Relaxed structures from a DFT study of Ta on Hf's site in HfO2 (P21/c)

They can include metastable forms and reference structures, such as a clean host or a free molecule. Learned potentials proposed many of the starting structures, and made any amorphous part.

A periodic cell (Hf47O96Ta, charge +1), relaxed in r2SCAN:
144
Lattice="-4.2421 10.3633 -5.2226 4.2421 10.3633 5.2226 11.0983 -5.1817 -5.2226" pbc="T T T"
Hf 7.741 7.56 -8.93
O 6.228 6.44 -7.932
O 6.665 3.925 -7.716
O 6.683 9.103 -7.718
O 8.482 1.738 -7.014
O 3.38 6.903 -7.025
O 8.565 6.939 -6.991
Hf 5.091 2.809 -6.743
Hf -0.014 7.994 -6.745
Hf 5.092 7.991 -6.742
Hf 7.314 0.22 -6.304
Hf 2.197 5.397 -6.312
Hf 7.311 5.392 -6.297
Hf 2.196 10.578 -6.313
Hf 7.291 10.585 -6.321
O 9.061 9.434 -6.071
O 9.043 -0.856 -6.036
O 3.919 4.313 -6.03
O 9.036 4.33 -6.041
O -1.195 9.504 -6.03
O 3.925 9.502 -6.036
O 10.809 6.581 -5.395
O 10.849 -3.846 -5.332
O 5.74 1.343 -5.33
O 10.856 1.343 -5.332
O 0.621 6.514 -5.336
O 5.74 6.52 -5.334
O 0.624 11.698 -5.327
O 5.746 11.694 -5.34
O 10.846 11.687 -5.334
O 6.241 3.861 -5.11
O 1.117 9.029 -5.113
O 6.239 9.031 -5.112
O 8.049 0.863 -4.403
O 2.934 6.048 -4.412
O 8.047 6.047 -4.41
O -2.185 11.231 -4.4
O 2.934 11.228 -4.409
O 8.062 11.21 -4.435
Hf 9.77 -0.216 -4.135
Hf 4.654 4.968 -4.129
Hf 9.758 4.957 -4.13
Hf 4.658 10.143 -4.131
Hf -0.462 10.151 -4.138
Hf 9.781 10.154 -4.116
Hf 9.776 15.325 -4.133
Hf 6.869 2.374 -3.694
Hf 11.984 2.378 -3.699
Hf 1.76 7.557 -3.703
Hf 6.872 7.559 -3.695
Hf 11.991 7.56 -3.692
Hf 1.765 12.73 -3.702
Hf 6.882 12.732 -3.702
Hf 11.987 12.741 -3.693
O 8.612 -1.736 -3.426
O 3.48 3.46 -3.414
O 8.598 3.458 -3.423
O -1.629 8.633 -3.427
O 3.483 8.636 -3.424
O 8.602 8.64 -3.43
O -1.602 13.793 -3.366
O 3.467 13.832 -3.416
O 8.603 13.811 -3.427
O 5.298 1.255 -2.719
O 10.415 1.251 -2.717
O 0.185 6.445 -2.724
O 5.3 6.439 -2.72
O 10.421 6.433 -2.742
O 5.302 11.621 -2.729
O 10.415 11.614 -2.72
O 0.145 11.663 -2.708
O 5.306 16.802 -2.725
O 5.802 -1.257 -2.502
O 0.676 3.93 -2.499
O 5.791 3.925 -2.49
O 10.91 3.918 -2.496
O 0.678 9.13 -2.507
O 5.794 9.107 -2.499
O 10.916 9.111 -2.507
O 5.795 14.284 -2.502
O 0.622 14.253 -2.443
O 2.494 1.726 -1.798
O 7.612 1.729 -1.798
O 12.738 1.702 -1.806
O 2.495 6.909 -1.795
O 7.616 6.908 -1.8
O 12.723 6.912 -1.798
O 2.494 12.087 -1.806
O 7.618 12.081 -1.81
O 2.5 17.279 -1.792
Hf -0.891 2.806 -1.523
Hf 4.218 2.806 -1.519
Hf 9.332 2.811 -1.518
Hf -0.89 7.992 -1.527
Hf 4.219 7.991 -1.523
Hf 9.336 7.99 -1.525
Ta -0.901 13.19 -1.516
Hf 4.224 13.171 -1.525
Hf 1.322 0.214 -1.09
Hf 1.322 5.401 -1.089
Hf 6.439 5.402 -1.084
Hf 11.555 5.394 -1.088
Hf 1.322 10.584 -1.096
Hf 6.437 10.58 -1.088
Hf 1.337 15.776 -1.08
O 3.036 4.304 -0.79
O 8.16 4.318 -0.809
O 13.277 4.311 -0.811
O 3.04 9.506 -0.817
O 8.162 9.497 -0.813
O 3.04 14.676 -0.808
O 4.858 6.514 -0.108
O 9.986 6.516 -0.118
O 4.858 11.697 -0.113
O 0.254 3.842 0.119
O 10.472 3.844 0.114
O 5.354 3.853 0.137
O 0.238 9.047 0.112
O 5.35 9.029 0.113
O 10.477 9.03 0.108
O 0.21 14.186 0.081
O 5.356 14.209 0.111
O 0.246 19.387 0.114
O 2.058 6.032 0.821
O 12.298 6.042 0.814
O 7.178 6.052 0.812
O 2.026 11.216 0.809
O 7.178 11.231 0.808
O 2.05 16.396 0.819
Hf 3.785 4.979 1.086
Hf 8.901 4.967 1.089
Hf 3.778 10.148 1.085
Hf 8.901 10.147 1.087
Hf 3.791 15.328 1.09
Hf 6.007 7.562 1.523
Hf 11.121 7.555 1.52
Hf 6.002 12.736 1.523
O 2.612 8.629 1.797
O 7.726 8.642 1.803
O 2.608 13.816 1.797
O 4.445 6.423 2.5
O 4.423 11.619 2.496
O 4.918 9.107 2.724
Hf 3.351 7.987 3.7

A periodic cell (Hf47O96Ta, net moment 1 μB), relaxed in r2SCAN:
144
Lattice="-4.2421 10.3633 -5.2226 4.2421 10.3633 5.2226 11.0983 -5.1817 -5.2226" pbc="T T T"
Hf 7.753 7.549 -8.911
O 6.194 6.441 -7.943
O 6.667 3.928 -7.72
O 6.681 9.102 -7.718
O 8.488 1.724 -7.022
O 3.375 6.908 -7.021
O 8.532 6.887 -7.018
Hf 5.097 2.81 -6.744
Hf -0.019 7.99 -6.745
Hf 5.097 7.989 -6.742
Hf 7.315 0.218 -6.308
Hf 2.196 5.399 -6.309
Hf 7.323 5.404 -6.306
Hf 2.198 10.58 -6.31
Hf 7.318 10.575 -6.31
O 9.04 -0.864 -6.033
O 3.919 4.318 -6.034
O 9.026 4.3 -6.024
O -1.194 9.501 -6.037
O 3.923 9.499 -6.036
O 9.056 9.471 -6.033
O 10.852 -3.848 -5.333
O 5.741 1.334 -5.335
O 10.854 1.335 -5.333
O 0.622 6.517 -5.334
O 5.734 6.517 -5.334
O 10.784 6.525 -5.334
O 0.626 11.698 -5.336
O 5.745 11.694 -5.337
O 10.85 11.697 -5.335
O 6.23 3.845 -5.109
O 1.118 9.027 -5.111
O 6.233 9.028 -5.108
O 8.051 0.86 -4.408
O 2.933 6.046 -4.408
O 8.036 6.036 -4.4
O -2.177 11.231 -4.416
O 2.937 11.226 -4.413
O 8.054 11.217 -4.414
Hf 9.777 -0.22 -4.132
Hf 4.66 4.966 -4.134
Hf 9.769 4.964 -4.132
Hf -0.457 10.147 -4.136
Hf 4.658 10.147 -4.134
Hf 9.774 10.143 -4.127
Hf 9.777 15.327 -4.134
Hf 6.876 2.374 -3.699
Hf 11.986 2.375 -3.699
Hf 1.758 7.556 -3.698
Hf 6.872 7.555 -3.695
Hf 11.977 7.56 -3.703
Hf 1.759 12.737 -3.699
Hf 6.878 12.735 -3.701
Hf 11.988 12.737 -3.698
O 8.606 -1.731 -3.422
O 8.598 3.448 -3.418
O 3.481 3.458 -3.42
O -1.631 8.636 -3.424
O 3.483 8.635 -3.423
O 8.596 8.635 -3.417
O -1.586 13.79 -3.39
O 3.488 13.818 -3.43
O 8.602 13.815 -3.426
O 5.301 1.256 -2.724
O 10.419 1.25 -2.72
O 0.188 6.438 -2.724
O 5.299 6.439 -2.72
O 10.415 6.436 -2.718
O 0.163 11.635 -2.728
O 5.306 11.62 -2.727
O 10.417 11.619 -2.721
O 5.303 16.802 -2.722
O 5.797 -1.256 -2.5
O 0.678 3.926 -2.497
O 5.795 3.926 -2.499
O 10.912 3.922 -2.496
O 0.676 9.122 -2.499
O 5.792 9.109 -2.496
O 10.912 9.108 -2.502
O 0.69 14.284 -2.509
O 5.799 14.289 -2.5
O 2.498 1.727 -1.802
O 7.612 1.727 -1.796
O 12.733 1.719 -1.799
O 2.494 6.91 -1.792
O 7.611 6.913 -1.792
O 12.725 6.908 -1.802
O 2.507 12.088 -1.814
O 7.616 12.09 -1.801
O 2.497 17.275 -1.797
Hf -0.892 2.804 -1.524
Hf 4.223 2.808 -1.523
Hf 9.336 2.807 -1.521
Hf -0.888 7.992 -1.522
Hf 4.212 8 -1.52
Hf 9.335 7.989 -1.52
Ta -0.875 13.187 -1.54
Hf 4.222 13.172 -1.53
Hf 1.324 0.218 -1.092
Hf 1.324 5.396 -1.084
Hf 6.437 5.4 -1.087
Hf 11.553 5.398 -1.086
Hf 1.299 10.615 -1.093
Hf 6.439 10.583 -1.089
Hf 1.324 15.762 -1.089
O 3.043 4.309 -0.799
O 8.166 4.323 -0.815
O 13.278 4.318 -0.812
O 3.032 9.512 -0.818
O 8.162 9.501 -0.811
O 3.047 14.681 -0.814
O 4.862 6.52 -0.109
O 9.983 6.517 -0.109
O 4.864 11.701 -0.115
O 0.256 3.841 0.121
O 10.474 3.845 0.113
O 5.364 3.85 0.108
O 0.245 9.034 0.113
O 5.349 9.033 0.112
O 10.475 9.027 0.112
O 0.232 14.205 0.096
O 5.358 14.212 0.113
O 0.248 19.391 0.112
O 2.058 6.03 0.825
O 7.174 6.046 0.815
O 12.295 6.045 0.815
O 2.045 11.238 0.802
O 7.177 11.229 0.812
O 2.058 16.403 0.812
Hf 3.796 4.972 1.088
Hf 8.901 4.965 1.088
Hf 8.902 10.147 1.088
Hf 3.774 10.15 1.079
Hf 3.785 15.327 1.088
Hf 6.003 7.56 1.523
Hf 11.119 7.555 1.525
Hf 6.002 12.738 1.522
O 2.61 8.636 1.797
O 7.727 8.637 1.798
O 2.607 13.818 1.798
O 4.434 6.437 2.5
O 4.425 11.62 2.495
O 4.921 9.109 2.721
Hf 3.354 7.99 3.7

A periodic cell (Hf47O96Ta, charge -1, net moment 2 μB), relaxed in r2SCAN:
144
Lattice="-4.2421 10.3633 -5.2226 4.2421 10.3633 5.2226 11.0983 -5.1817 -5.2226" pbc="T T T"
Hf 7.75 7.557 -8.926
O 6.18 6.447 -7.943
O 6.668 3.932 -7.716
O 6.678 9.105 -7.741
O 8.48 1.724 -7.018
O 3.373 6.909 -7.022
O 8.506 6.907 -7.041
Hf 5.098 2.819 -6.74
Hf -0.017 7.988 -6.745
Hf 5.111 7.989 -6.735
Hf 7.302 0.212 -6.312
Hf 2.206 5.402 -6.304
Hf 7.323 5.428 -6.285
Hf 2.204 10.578 -6.302
Hf 7.303 10.575 -6.313
O 9.049 9.517 -6.052
O 9.031 -0.867 -6.038
O 3.916 4.313 -6.028
O 9.039 4.313 -6.046
O -1.193 9.5 -6.039
O 3.908 9.476 -6.022
O 10.851 -3.845 -5.335
O 5.735 1.333 -5.335
O 10.846 1.332 -5.333
O 0.619 6.514 -5.337
O 5.69 6.495 -5.333
O 10.86 6.52 -5.341
O 0.626 11.694 -5.337
O 5.736 11.71 -5.335
O 10.853 11.707 -5.331
O 6.257 9.07 -5.154
O 6.235 3.841 -5.108
O 1.112 9.024 -5.107
O 8.043 0.852 -4.411
O 2.925 6.042 -4.4
O 8.058 6.016 -4.417
O -2.178 11.222 -4.414
O 2.946 11.223 -4.41
O 8.049 11.239 -4.415
Hf 9.772 -0.22 -4.137
Hf 4.683 4.985 -4.122
Hf 9.751 4.972 -4.142
Hf -0.456 10.143 -4.133
Hf 4.685 10.109 -4.134
Hf 9.752 10.13 -4.133
Hf 9.775 15.332 -4.126
Hf 6.876 2.372 -3.701
Hf 11.985 2.377 -3.697
Ta 6.815 7.542 -3.686
Hf 1.762 7.555 -3.689
Hf 11.981 7.554 -3.701
Hf 1.77 12.727 -3.704
Hf 6.873 12.738 -3.701
Hf 11.98 12.737 -3.694
O 8.598 -1.725 -3.417
O 8.609 3.429 -3.428
O 3.492 3.452 -3.422
O -1.629 8.629 -3.429
O 3.458 8.648 -3.399
O 8.576 8.637 -3.436
O -1.62 13.812 -3.435
O 3.485 13.823 -3.425
O 8.599 13.825 -3.421
O 10.415 1.249 -2.724
O 5.302 1.253 -2.723
O 0.182 6.433 -2.724
O 5.208 6.433 -2.666
O 10.416 6.435 -2.724
O 0.195 11.619 -2.73
O 5.304 11.626 -2.727
O 10.412 11.613 -2.722
O 5.302 16.805 -2.727
O 5.795 -1.257 -2.497
O 0.683 3.927 -2.501
O 5.808 3.916 -2.498
O 10.911 3.924 -2.492
O 0.672 9.111 -2.498
O 5.799 9.127 -2.494
O 10.901 9.101 -2.499
O 0.686 14.292 -2.5
O 5.795 14.295 -2.497
O 2.499 1.732 -1.794
O 7.616 1.719 -1.799
O 12.724 1.742 -1.796
O 2.475 6.929 -1.775
O 7.593 6.898 -1.824
O 12.726 6.91 -1.799
O 2.5 12.094 -1.797
O 7.617 12.092 -1.8
O 2.5 17.27 -1.798
Hf -0.89 2.808 -1.528
Hf 4.226 2.81 -1.526
Hf 9.336 2.808 -1.521
Hf -0.891 7.988 -1.522
Hf 4.23 7.991 -1.524
Hf 9.314 7.984 -1.549
Hf -0.886 13.175 -1.526
Hf 4.226 13.172 -1.526
Hf 1.325 0.217 -1.088
Hf 1.326 5.402 -1.086
Hf 6.429 5.403 -1.096
Hf 11.549 5.401 -1.089
Hf 1.325 10.577 -1.086
Hf 6.436 10.586 -1.093
Hf 1.32 15.763 -1.082
O 3.053 4.326 -0.816
O 8.162 4.317 -0.815
O 13.279 4.327 -0.809
O 3.046 9.51 -0.803
O 8.154 9.493 -0.808
O 3.048 14.683 -0.814
O 4.861 6.52 -0.087
O 9.975 6.519 -0.119
O 4.867 11.701 -0.112
O 0.246 3.844 0.104
O 5.36 3.842 0.112
O 10.476 3.855 0.116
O 0.252 9.023 0.109
O 5.36 9.03 0.118
O 10.469 9.027 0.11
O 0.251 14.212 0.114
O 5.359 14.208 0.113
O 0.246 19.397 0.117
O 2.056 6.036 0.824
O 12.291 6.05 0.813
O 7.181 6.053 0.805
O 2.063 11.229 0.818
O 7.178 11.227 0.816
O 2.062 16.407 0.817
Hf 3.791 4.967 1.089
Hf 8.901 4.969 1.084
Hf 3.786 10.147 1.087
Hf 8.901 10.143 1.087
Hf 3.787 15.328 1.086
Hf 6 7.555 1.526
Hf 11.118 7.558 1.524
Hf 6.013 12.742 1.523
O 2.616 8.635 1.798
O 7.725 8.636 1.801
O 2.612 13.817 1.797
O 4.428 6.438 2.508
O 4.434 11.621 2.499
O 4.924 9.108 2.727
Hf 3.346 7.99 3.704
